Relaxed crystal structures

CeFeSnH2 (Cmcm), relaxed in r2SCAN:
{"group": "Cmcm", "cell": {"a": 4.34, "b": 7.805, "c": 8.842}, "sites": [["Ce", "4a", 0, 0, 0], ["Fe", "4c", 0, 0.3483, 0.25], ["Sn", "4c", 0, 0.6724, 0.25], ["H", "8f", 0, 0.3347, 0.0635]]}

LaFeSnH (P4/nmm), relaxed in r2SCAN:
{"group": "P4/nmm", "origin": 2, "cell": {"a": 4.348, "c": 8.086}, "sites": [["La", "2c", 0.25, 0.25, 0.1504], ["Fe", "2b", 0.75, 0.25, 0.5], ["Sn", "2c", 0.25, 0.25, 0.6901], ["H", "2a", 0.75, 0.25, 0]]}

YFeSnH (P4/nmm), relaxed in r2SCAN:
{"group": "P4/nmm", "origin": 2, "cell": {"a": 4.07, "c": 8.004}, "sites": [["Y", "2c", 0.25, 0.25, 0.1388], ["Fe", "2b", 0.75, 0.25, 0.5], ["Sn", "2c", 0.25, 0.25, 0.7107], ["H", "2a", 0.75, 0.25, 0]]}

CaFeSn (P4/nmm), relaxed in r2SCAN:
{"group": "P4/nmm", "origin": 2, "cell": {"a": 4.438, "c": 7.212}, "sites": [["Ca", "2c", 0.25, 0.25, 0.1809], ["Fe", "2b", 0.75, 0.25, 0.5], ["Sn", "2c", 0.25, 0.25, 0.7154]]}

Ca2MnFeSn2 (P4/nmm), relaxed in r2SCAN:
{"group": "P4/nmm", "origin": 2, "cell": {"a": 4.471, "c": 14.707}, "sites": [["Fe", "2a", 0.75, 0.25, 0], ["Mn", "2b", 0.75, 0.25, 0.5], ["Sn", "2c", 0.25, 0.25, 0.1042], ["Sn", "2c", 0.25, 0.25, 0.6174], ["Ca", "2c", 0.25, 0.25, 0.8453], ["Ca", "2c", 0.25, 0.25, 0.3298]]}

Sr2MnFeSn2 (P4/nmm), relaxed in r2SCAN:
{"group": "P4/nmm", "origin": 2, "cell": {"a": 4.645, "c": 15.225}, "sites": [["Fe", "2a", 0.75, 0.25, 0], ["Mn", "2b", 0.75, 0.25, 0.5], ["Sn", "2c", 0.25, 0.25, 0.0965], ["Sn", "2c", 0.25, 0.25, 0.6087], ["Sr", "2c", 0.25, 0.25, 0.8449], ["Sr", "2c", 0.25, 0.25, 0.3317]]}

Ca2MnFeSn2 (P-4m2), relaxed in r2SCAN:
{"group": "P-4m2", "cell": {"a": 4.476, "c": 7.351}, "sites": [["Fe", "1a", 0, 0, 0], ["Mn", "1b", 0.5, 0.5, 0], ["Sn", "2g", 0, 0.5, 0.2194], ["Ca", "2g", 0, 0.5, 0.6763]]}

Ca2MgFeSn2 (P4/nmm), relaxed in r2SCAN:
{"group": "P4/nmm", "origin": 2, "cell": {"a": 4.541, "c": 14.844}, "sites": [["Fe", "2a", 0.75, 0.25, 0], ["Mg", "2b", 0.75, 0.25, 0.5], ["Sn", "2c", 0.25, 0.25, 0.1006], ["Sn", "2c", 0.25, 0.25, 0.6262], ["Ca", "2c", 0.25, 0.25, 0.8502], ["Ca", "2c", 0.25, 0.25, 0.3212]]}

Ca2FeCdSn2 (P4/nmm), relaxed in r2SCAN:
{"group": "P4/nmm", "origin": 2, "cell": {"a": 4.542, "c": 14.771}, "sites": [["Fe", "2a", 0.75, 0.25, 0], ["Cd", "2b", 0.75, 0.25, 0.5], ["Sn", "2c", 0.25, 0.25, 0.1019], ["Sn", "2c", 0.25, 0.25, 0.6298], ["Ca", "2c", 0.25, 0.25, 0.8518], ["Ca", "2c", 0.25, 0.25, 0.326]]}
